Relaxed structures: I-42d MgSiAs2(101) on F-43m ZnSe(110)

2 cells of MgSiAs2(101) on 3 of ZnSe(110), with [010] along [001]; the film is strained by −1.8% and −4.3% in the plane and +2.5% along its normal. The learned potential PET-MAD placed the film on the substrate, for up to three pairs of terminations. DFT then relaxed up to 6 Å on each side of the interface, with the rest of the substrate held and the rest of the film rigid, and the same atoms of each slab alone.

The strained slab of I-42d MgSiAs2(101) alone (40 As, 20 Mg and 20 Si atoms), relaxed in r2SCAN+rVV10:
80
Lattice="0 5.6447 0 -11.9743 0 0 0 0 40.32" pbc="T T F"
As -8.048 4.506 6.703
Mg -6.015 3.217 7.433
Mg -9.711 2.953 7.894
As -0.054 4.141 8.298
As -5.636 0.952 8.537
Si -7.637 5.385 8.806
As -3.657 3.808 9.272
Si -1.601 2.815 9.364
As -9.473 1.009 9.576
Si -11.31 5.364 10.192
Si -5.35 2.469 10.29
As -1.196 1.051 10.722
As -7.114 3.982 10.673
Mg -3.212 5.232 11.466
Mg -9.028 2.54 11.598
As -10.948 4.147 12.189
As -4.934 1.302 12.259
Mg -0.847 2.507 12.864
Mg -6.834 5.33 12.864
As -8.758 1.141 13.741
As -2.771 3.964 13.741
Si -4.533 2.527 14.185
Si -10.52 5.35 14.185
As -0.385 0.953 14.865
As -6.373 3.776 14.865
Si -8.218 2.527 15.538
Si -2.231 5.349 15.538
As -3.99 1.143 15.983
As -9.977 3.965 15.983
Mg -11.904 2.511 16.864
Mg -5.917 5.334 16.864
As -7.779 1.325 17.509
As -1.792 4.147 17.509
Mg -3.651 2.507 18.158
Mg -9.638 5.33 18.158
As -11.562 1.141 19.035
As -5.575 3.964 19.035
Si -7.338 2.527 19.479
Si -1.351 5.35 19.479
As -3.19 0.953 20.159
As -9.177 3.776 20.159
Si -11.022 2.527 20.832
Si -5.035 5.349 20.832
As -6.794 1.143 21.277
As -0.807 3.965 21.277
Mg -2.734 2.511 22.158
Mg -8.721 5.334 22.158
As -10.584 1.325 22.803
As -4.597 4.147 22.803
Mg -6.456 2.507 23.451
Mg -0.469 5.33 23.451
As -2.393 1.141 24.329
As -8.38 3.964 24.329
Si -10.142 2.527 24.773
Si -4.155 5.35 24.773
As -5.995 0.953 25.453
As -0.008 3.776 25.453
Si -1.853 2.527 26.126
Si -7.84 5.349 26.126
As -9.599 1.143 26.57
As -3.612 3.965 26.57
Mg -5.539 2.511 27.452
Mg -11.526 5.334 27.452
As -7.439 4.127 28.041
As -1.423 1.332 28.121
Mg -3.352 5.373 28.72
Mg -9.167 2.422 28.845
As -11.163 3.894 29.581
As -5.27 1.173 29.653
Si -7.01 5.274 30.009
Si -1.033 2.546 30.124
As -2.893 3.812 30.723
As -8.695 0.99 31.023
Si -10.75 5.636 30.974
Si -4.729 2.576 31.529
As -6.726 3.779 31.779
As -0.347 1.303 32.019
Mg -2.689 0.145 32.383
Mg -6.437 0.467 32.785
As -4.361 1.64 33.616

The interface (40 As, 20 Mg, 30 Se, 20 Si and 30 Zn atoms), relaxed in r2SCAN+rVV10:
140
Lattice="0 5.6447 0 -11.9743 0 0 0 0 60.48" pbc="T T F"
Se -7.986 4.357 7.414
Se -3.995 4.357 7.414
Se -0.003 4.357 7.414
Zn -9.983 3.236 8.046
Zn -5.992 3.236 8.046
Zn -2 3.236 8.046
Zn -7.982 5.633 9.483
Zn -3.991 5.633 9.483
Zn 0.001 5.633 9.483
Se -9.979 1.408 9.584
Se -5.988 1.408 9.584
Se -1.996 1.408 9.584
Se -7.982 4.252 11.539
Se -3.991 4.252 11.539
Se 0 4.252 11.539
Zn -9.977 2.833 11.582
Zn -5.986 2.833 11.582
Zn -1.994 2.833 11.582
Zn -7.983 0 13.552
Zn -3.991 0 13.552
Zn 0 0 13.552
Se -9.979 1.411 13.552
Se -5.987 1.411 13.552
Se -1.996 1.411 13.552
Zn -9.979 2.822 15.548
Zn -5.987 2.822 15.548
Zn -1.996 2.822 15.548
Se -7.983 4.234 15.548
Se -3.991 4.234 15.548
Se 0 4.234 15.548
Zn -7.983 0 17.543
Zn -3.991 0 17.543
Zn 0 0 17.543
Se -9.979 1.411 17.543
Se -5.987 1.411 17.543
Se -1.996 1.411 17.543
Zn -9.979 2.822 19.539
Zn -5.987 2.822 19.539
Zn -1.996 2.822 19.539
Se -7.983 4.234 19.539
Se -3.991 4.234 19.539
Se 0 4.234 19.539
Zn -0.016 0.046 21.467
Se -9.958 1.369 21.469
Se -2.035 1.398 21.516
Zn -7.919 5.641 21.544
Se -5.956 1.44 21.571
Zn -4.029 5.581 21.617
Zn -9.945 2.824 23.396
Zn -2.066 2.878 23.44
Se -0.004 4.227 23.419
Se -7.95 4.157 23.488
Zn -5.924 2.756 23.68
Se -3.984 4.29 23.73
Zn -11.959 0.407 24.93
Se -10.006 1.586 25.45
Se -6.055 1.029 25.453
Se -1.89 1.687 25.537
Zn -8.315 5.472 25.496
Zn -3.784 0.093 25.92
Mg -0.607 3.327 27.226
As -9.854 4.433 27.235
Mg -6.185 1.588 27.88
As -2.755 4.828 28.037
As -8.649 2.507 28.421
Si -4.51 3.401 28.761
Si -10.131 0.602 28.867
As -0.149 1.814 29.252
As -6.142 5.029 29.484
Si -2.075 0.649 29.958
Si -7.956 3.791 30.311
As -3.578 2.283 30.623
As -9.817 5.047 30.809
Mg -11.783 3.415 31.364
Mg -5.505 0.829 31.524
As -7.439 2.422 32.143
As -1.527 5.226 32.055
Mg -9.362 0.807 32.796
Mg -3.375 3.629 32.796
As -11.286 2.263 33.673
As -5.299 5.085 33.673
Si -1.074 0.827 34.117
Si -7.061 3.649 34.117
As -2.913 2.075 34.797
As -8.9 4.897 34.797
Si -4.758 0.826 35.47
Si -10.745 3.648 35.47
As -6.518 2.264 35.914
As -0.53 5.087 35.914
Mg -8.445 0.811 36.796
Mg -2.458 3.633 36.796
As -10.307 2.446 37.441
As -4.32 5.269 37.441
Mg -0.192 0.807 38.089
Mg -6.179 3.629 38.089
As -2.116 2.263 38.967
As -8.103 5.085 38.967
Si -3.878 0.827 39.411
Si -9.866 3.649 39.411
As -5.718 2.075 40.091
As -11.705 4.897 40.091
Si -7.563 0.826 40.764
Si -1.576 3.648 40.764
As -9.322 2.264 41.208
As -3.335 5.087 41.208
Mg -11.249 0.811 42.09
Mg -5.262 3.633 42.09
As -1.137 2.446 42.734
As -7.125 5.269 42.734
Mg -2.997 0.807 43.383
Mg -8.984 3.629 43.383
As -4.921 2.263 44.261
As -10.908 5.085 44.261
Si -6.683 0.827 44.704
Si -0.696 3.649 44.704
As -8.523 2.075 45.385
As -2.535 4.897 45.385
Si -10.368 0.826 46.057
Si -4.38 3.648 46.057
As -0.153 2.264 46.502
As -6.14 5.087 46.502
Mg -2.08 0.811 47.383
Mg -8.067 3.633 47.383
As -3.952 2.416 48.063
As -9.958 5.268 48.058
Mg -11.886 3.667 48.641
Mg -5.703 0.625 48.786
As -7.65 2.265 49.428
As -1.81 5.143 49.557
Si -9.459 0.941 49.955
Si -3.39 3.517 50.112
As -11.334 2.166 50.693
As -5.301 4.645 50.904
Si -7.302 3.433 51.4
Si -1.111 0.695 51.482
As -8.778 5.368 51.922
As -2.736 2.348 52.082
Mg -11.375 4.443 52.059
Mg -5.077 1.165 52.282
As -7.568 1.691 53.077

The strained slab of I-42d MgSiAs2(101) alone (40 As, 20 Mg and 20 Si atoms), relaxed in r2SCAN+rVV10:
80
Lattice="0 5.6447 0 -11.9743 0 0 0 0 40.32" pbc="T T F"
As -9.887 4.48 7.199
Mg -0.424 3.937 7.924
Mg -6.068 1.58 8.114
As -2.74 5.127 8.162
As -8.677 2.52 8.347
Si -4.385 3.493 8.764
Si -10.152 0.581 8.877
As -0.168 1.81 9.33
As -6.117 4.995 9.547
Si -2.084 0.668 10.12
Si -7.969 3.759 10.302
As -3.634 2.309 10.69
As -9.783 5.059 10.833
Mg -11.747 3.423 11.456
Mg -5.53 0.822 11.602
As -7.469 2.422 12.184
As -1.514 5.222 12.171
Mg -9.37 0.794 12.865
Mg -3.383 3.616 12.865
As -11.294 2.25 13.743
As -5.307 5.073 13.743
Si -1.083 0.814 14.187
Si -7.07 3.636 14.187
As -2.922 2.062 14.867
As -8.909 4.885 14.867
Si -4.767 0.813 15.54
Si -10.754 3.636 15.54
As -6.526 2.252 15.984
As -0.539 5.074 15.984
Mg -8.454 0.798 16.865
Mg -2.466 3.62 16.865
As -10.316 2.433 17.51
As -4.329 5.256 17.51
Mg -0.201 0.794 18.159
Mg -6.188 3.616 18.159
As -2.125 2.25 19.037
As -8.112 5.073 19.037
Si -3.887 0.814 19.48
Si -9.874 3.636 19.48
As -5.727 2.062 20.16
As -11.714 4.885 20.16
Si -7.572 0.813 20.833
Si -1.585 3.636 20.833
As -9.331 2.252 21.278
As -3.344 5.074 21.278
Mg -11.258 0.798 22.159
Mg -5.271 3.62 22.159
As -1.146 2.433 22.804
As -7.133 5.256 22.804
Mg -3.005 0.794 23.453
Mg -8.992 3.616 23.453
As -4.929 2.25 24.33
As -10.916 5.073 24.33
Si -6.692 0.814 24.774
Si -0.705 3.636 24.774
As -8.531 2.062 25.454
As -2.544 4.885 25.454
Si -10.376 0.813 26.127
Si -4.389 3.636 26.127
As -0.161 2.252 26.572
As -6.149 5.074 26.572
Mg -2.088 0.798 27.453
Mg -8.076 3.62 27.453
As -3.96 2.404 28.133
As -9.967 5.255 28.127
Mg -11.895 3.654 28.711
Mg -5.712 0.612 28.856
As -7.659 2.252 29.498
As -1.819 5.13 29.627
Si -9.467 0.928 30.024
Si -3.399 3.504 30.181
As -11.342 2.153 30.762
As -5.309 4.632 30.974
Si -7.311 3.42 31.469
Si -1.119 0.683 31.552
As -8.786 5.355 31.991
Mg -11.383 4.431 32.128
As -2.745 2.335 32.152
Mg -5.085 1.152 32.352
As -7.577 1.678 33.147
